Relaxed surfaces of GeZn2S2 (Imm2)

Miller indices refer to the conventional cell with roughly a = 3.9 Å, b = 57.9 Å, c = 5.5 Å. A slab's termination, or an adsorbate's site, needn't be the most stable one. Unless it was free, the lattice is the bulk crystal's, which may come from another functional.

A (010) slab (6 Ge, 12 S and 12 Zn atoms), relaxed in r2SCAN with the first 18 atoms held:
30
Lattice="3.8595 0 0 0 5.4534 0 0 0 40.9601" pbc="T T F"
S 0 4.419 12.647
Zn 1.93 3.076 12.66
Zn 0 0.348 14.537
S 1.93 1.692 14.546
Zn 1.93 3.075 16.436
S 0 4.419 16.427
Zn 0 0.349 18.313
S 1.93 1.693 18.326
Zn 1.93 3.075 20.219
S 0 4.418 20.199
Zn 0 0.352 22.081
S 1.93 1.694 22.116
Zn 1.93 3.094 24.003
S 0 4.419 23.956
Zn 0 0.254 25.92
S 1.93 1.648 25.887
Ge 0 4.231 27.797
Ge 1.93 2.815 27.959
S 1.93 1.77 6.879
Zn 0 0.723 7.419
Zn 1.93 3.076 8.793
S 0 4.421 8.883
S 1.93 1.715 10.749
Zn 0 0.363 10.783
Ge 1.93 1.344 29.94
Ge 0 5.361 29.939
Ge 1.93 2.799 31.941
Ge 0 4.203 32.077
Zn 0 0.561 33.589
S 1.93 1.744 34.022

A (010) slab (6 Ge, 12 S and 12 Zn atoms), relaxed in r2SCAN:
30
Lattice="3.8595 0 0 0 5.4534 0 0 0 40.964" pbc="T T F"
S 0 4.454 6.865
Zn 1.93 3.411 7.417
Zn 0 0.312 8.773
S 1.93 1.657 8.885
S 0 4.4 10.724
Zn 1.93 3.048 10.794
Zn 0 0.319 12.613
S 1.93 1.663 12.672
S 0 4.393 14.497
Zn 1.93 3.068 14.555
S 1.93 1.621 16.436
Zn 0 0.225 16.463
Ge 0 4.202 18.34
Ge 1.93 2.788 18.507
Ge 1.93 1.307 20.482
Ge 0 5.328 20.482
Ge 1.93 2.788 22.457
Ge 0 4.202 22.624
Zn 0 0.225 24.501
S 1.93 1.621 24.528
Zn 1.93 3.068 26.409
S 0 4.393 26.467
S 1.93 1.663 28.292
Zn 0 0.319 28.351
Zn 1.93 3.048 30.17
S 0 4.4 30.24
S 1.93 1.657 32.079
Zn 0 0.312 32.191
Zn 1.93 3.411 33.547
S 0 4.454 34.099

A (1 15 2) slab (36 Ge, 72 S and 72 Zn atoms), relaxed in r2SCAN with the first 60 atoms held:
180
Lattice="9.4511 0 0 0.0138 33.3829 0 0 0 23.9859" pbc="T T F"
Ge 3.105 31.194 10.826
Ge 8.754 28.686 10.886
Ge 6.361 28.848 10.93
Ge 5.509 31.165 10.876
Ge 0.048 0.007 10.983
S 5.711 24.168 11.026
S 2.536 26.416 10.997
Zn 0.155 26.457 10.991
Ge 2.441 0.126 11.101
Zn 0.204 13.22 11.147
S 2.555 13.236 11.138
Zn 6.505 15.421 11.133
S 8.857 15.421 11.115
Zn 3.356 17.604 11.109
S 5.708 17.623 11.102
Zn 0.206 19.811 11.098
S 2.558 19.802 11.074
Zn 6.51 21.979 11.068
S 8.861 22.018 11.07
Zn 3.37 24.194 11.076
Zn 6.445 2.262 11.156
S 8.826 2.277 11.195
Zn 3.361 4.432 11.231
S 5.702 4.489 11.228
S 2.554 6.638 11.185
Zn 0.203 6.66 11.218
Zn 6.502 8.83 11.183
S 8.854 8.856 11.178
Zn 3.354 11.037 11.173
S 5.705 11.034 11.153
Ge 5.602 27.571 12.814
Ge 2.357 30.05 12.805
Ge 9.404 30.079 12.755
Zn 6.454 25.343 12.919
S 8.834 25.301 12.925
Ge 3.208 27.733 12.858
Ge 6.361 32.275 12.911
S 5.705 14.307 13.043
Zn 0.204 16.489 13.037
S 2.556 16.508 13.03
Zn 6.505 18.697 13.026
S 8.856 18.688 13.002
Zn 3.358 20.864 12.996
S 5.709 20.903 12.999
Zn 0.217 23.08 13.005
S 2.558 23.054 12.954
Ge 8.754 32.394 13.029
Zn 3.293 1.148 13.084
S 5.674 1.163 13.123
Zn 6.502 5.545 13.146
S 8.852 5.524 13.114
Zn 3.35 7.716 13.111
S 5.701 7.741 13.107
Zn 0.201 9.923 13.101
S 2.553 9.92 13.081
Zn 6.503 12.106 13.076
S 8.854 12.122 13.066
Zn 3.353 14.307 13.062
Zn 0.209 3.318 13.159
S 2.55 3.374 13.156
Ge 5.837 31.244 6.482
Ge 2.633 0.398 6.625
Ge 5.893 2.339 6.623
S 2.562 26.408 7.095
S 8.847 28.709 7.147
S 5.695 11.084 7.246
S 2.56 13.271 7.225
S 8.868 15.462 7.208
S 5.72 17.647 7.189
S 2.573 19.852 7.178
S 8.871 22.034 7.151
S 5.726 24.276 7.165
S 5.593 4.623 7.27
S 2.488 6.793 7.268
S 8.82 8.928 7.262
Ge 3.564 31.515 7.281
Ge 0.236 0.33 7.352
Ge 8.192 2.169 7.456
Zn 6.523 29.131 7.461
Zn 6.691 15.695 7.749
Zn 3.544 17.895 7.732
Zn 0.393 20.081 7.712
Zn 6.699 22.307 7.703
Zn 3.54 24.475 7.686
Zn 0.417 26.737 7.7
Zn 3.428 4.842 7.801
Zn 0.322 6.986 7.84
Zn 6.646 9.129 7.816
Zn 3.522 11.318 7.789
Zn 0.385 13.51 7.767
Ge 2.534 29.907 8.822
Ge 6.162 32.283 8.771
Zn 3.295 27.621 8.947
Ge 8.616 32.235 8.93
Ge 3.266 1.13 8.975
Ge 5.78 1.294 9.039
Ge 0.114 29.957 8.966
Zn 0.175 16.498 9.141
Zn 6.477 18.687 9.118
Zn 3.327 20.889 9.111
Zn 0.174 23.072 9.079
Zn 6.479 25.319 9.096
S 8.829 25.271 9.122
S 5.672 27.566 9.068
Zn 0.065 3.339 9.179
Zn 6.45 5.494 9.234
Zn 3.307 7.749 9.222
Zn 0.157 9.933 9.196
Zn 6.464 12.113 9.176
Zn 3.322 14.303 9.156
S 5.671 14.306 9.246
S 2.525 16.495 9.22
S 8.827 18.692 9.209
S 5.679 20.884 9.173
S 2.524 23.093 9.184
S 2.443 3.387 9.272
S 8.794 5.565 9.322
S 5.654 7.717 9.302
S 2.506 9.935 9.291
S 8.814 12.121 9.262
Ge 8.582 28.839 14.74
Ge 2.447 26.427 14.814
Ge 6.128 28.854 14.834
S 8.851 15.386 14.933
S 5.709 17.576 14.914
S 2.566 19.755 14.886
S 8.894 21.964 14.884
S 5.74 24.187 14.87
Ge 3.141 31.101 14.937
Zn 0.155 0.001 15.038
S 5.707 4.394 15.022
S 2.55 6.615 15.015
S 8.847 8.803 14.988
Zn 3.342 10.999 15.042
S 5.695 11.003 14.973
Zn 0.195 13.194 15.029
S 2.547 13.193 14.951
Zn 6.499 15.383 15.004
Zn 3.357 17.57 14.993
Zn 0.212 19.769 14.961
Zn 6.556 21.971 14.968
Zn 3.316 24.168 14.951
Ge 9.428 26.518 14.96
Ge 5.566 31.211 14.972
S 2.522 0.025 15.057
Zn 6.525 2.197 15.137
S 8.865 2.23 15.078
Zn 3.357 4.424 15.115
Zn 0.197 6.608 15.077
Zn 6.494 8.81 15.068
Zn 6.729 12.413 16.441
Zn 3.584 14.598 16.422
Zn 0.445 16.789 16.4
Zn 6.767 18.974 16.378
Zn 3.637 21.135 16.355
Zn 0.465 23.391 16.416
Ge 6.757 25.684 16.411
Ge 3.418 27.99 16.389
Ge 0.35 30.159 16.432
Zn 0.448 3.648 16.534
Zn 6.734 5.814 16.493
Zn 3.579 8.031 16.481
Zn 0.427 10.215 16.459
Zn 3.647 1.387 16.552
Zn 6.68 32.545 16.565
S 2.618 16.559 16.946
S 8.939 18.753 16.92
S 5.811 20.936 16.902
S 2.679 23.075 16.888
S 2.629 3.35 17.037
S 8.916 5.608 17.04
S 5.757 7.778 17.012
S 2.605 9.992 16.999
S 8.906 12.177 16.98
S 5.761 14.375 16.961
S 8.944 32.194 17.001
S 5.823 1.211 17.107
Ge 9.002 25.488 17.202
Ge 5.734 27.835 17.15
Ge 2.644 30.211 17.279

A (110) slab (18 Ge, 36 S and 36 Zn atoms), relaxed in r2SCAN with the first 34 atoms held:
90
Lattice="5.4534 0 0 -2.7267 28.9684 0 0 0 25.3502" pbc="T T F"
Ge 1.504 26.832 10.536
Ge 5.358 0 10.678
Ge 4.231 2.137 10.821
Zn 0.254 4.01 10.946
S 4.419 5.97 11.077
Zn 0.352 7.84 11.202
S 4.418 9.718 11.327
Zn 0.349 11.599 11.453
S -1.035 13.482 11.578
Zn 0.348 15.367 11.704
S -1.034 17.253 11.83
Zn 0.348 19.142 11.956
S -1.033 21.035 12.083
Zn 0.367 22.917 12.208
S -1.078 24.797 12.334
Ge 0.088 26.865 12.472
Ge -1.388 28.84 12.604
Ge 2.815 1.847 12.736
S 1.648 3.914 12.874
Zn 3.094 5.794 12.999
S 1.694 7.677 13.125
Zn 3.075 9.569 13.251
S 1.693 11.458 13.377
Zn 3.075 13.344 13.503
S 1.692 15.229 13.629
Zn 3.076 17.112 13.755
S 1.691 18.994 13.88
Zn 3.079 20.871 14.006
S 1.693 22.742 14.131
Zn 2.98 24.701 14.262
Ge 1.504 26.574 14.387
Ge 2.631 28.711 14.529
Ge 4.231 1.88 14.672
Zn 0.254 3.753 14.797
Ge 4.701 1.567 6.841
S 4.452 5.952 7.186
S 4.396 9.835 7.439
Zn -0.048 3.848 7.495
S -1.073 13.681 7.688
Zn -0.001 7.858 7.831
S -1.078 17.515 7.939
Zn -0.018 11.718 8.096
S -1.09 21.353 8.187
Zn -0.019 15.557 8.347
S -1.172 25.191 8.417
Ge 1.024 0.488 8.501
Zn -0.023 19.394 8.594
Ge 3.029 1.963 8.73
Ge -0.27 27.311 8.84
Zn -0.04 23.241 8.851
S 1.777 4.01 9.033
Zn 3.132 5.911 9.063
S 1.746 7.829 9.315
Zn 3.09 9.738 9.347
S 1.733 11.658 9.565
Zn 3.091 13.559 9.606
S 1.728 15.467 9.817
Zn 3.093 17.362 9.861
S 1.721 19.26 10.065
Zn 3.093 21.145 10.114
S 1.705 23.027 10.302
Zn 2.991 24.975 10.373
S 4.433 5.686 14.931
Zn 0.382 7.55 15.096
S 4.453 9.444 15.143
Zn 0.369 11.33 15.343
S -0.998 13.24 15.393
Zn 0.365 15.13 15.597
S -0.997 17.047 15.646
Zn 0.361 18.946 15.853
S -0.996 20.872 15.906
Zn 0.389 22.769 16.114
S -1.036 24.658 16.21
Zn 2.713 5.431 16.429
Ge 0.053 26.768 16.372
Zn 2.712 9.297 16.613
Ge -1.603 28.629 16.61
Ge 2.954 1.443 16.714
S 1.672 3.466 16.856
Zn 2.709 13.132 16.859
S 1.648 7.349 17.027
Zn 2.707 16.966 17.111
S 1.65 11.186 17.269
Zn 2.711 20.817 17.38
S 1.651 15.018 17.521
Zn 2.642 24.734 17.736
S 1.656 18.858 17.773
S 1.653 22.712 18.053
Ge 1.865 27.041 18.059
Ge 4.819 0.496 18.46
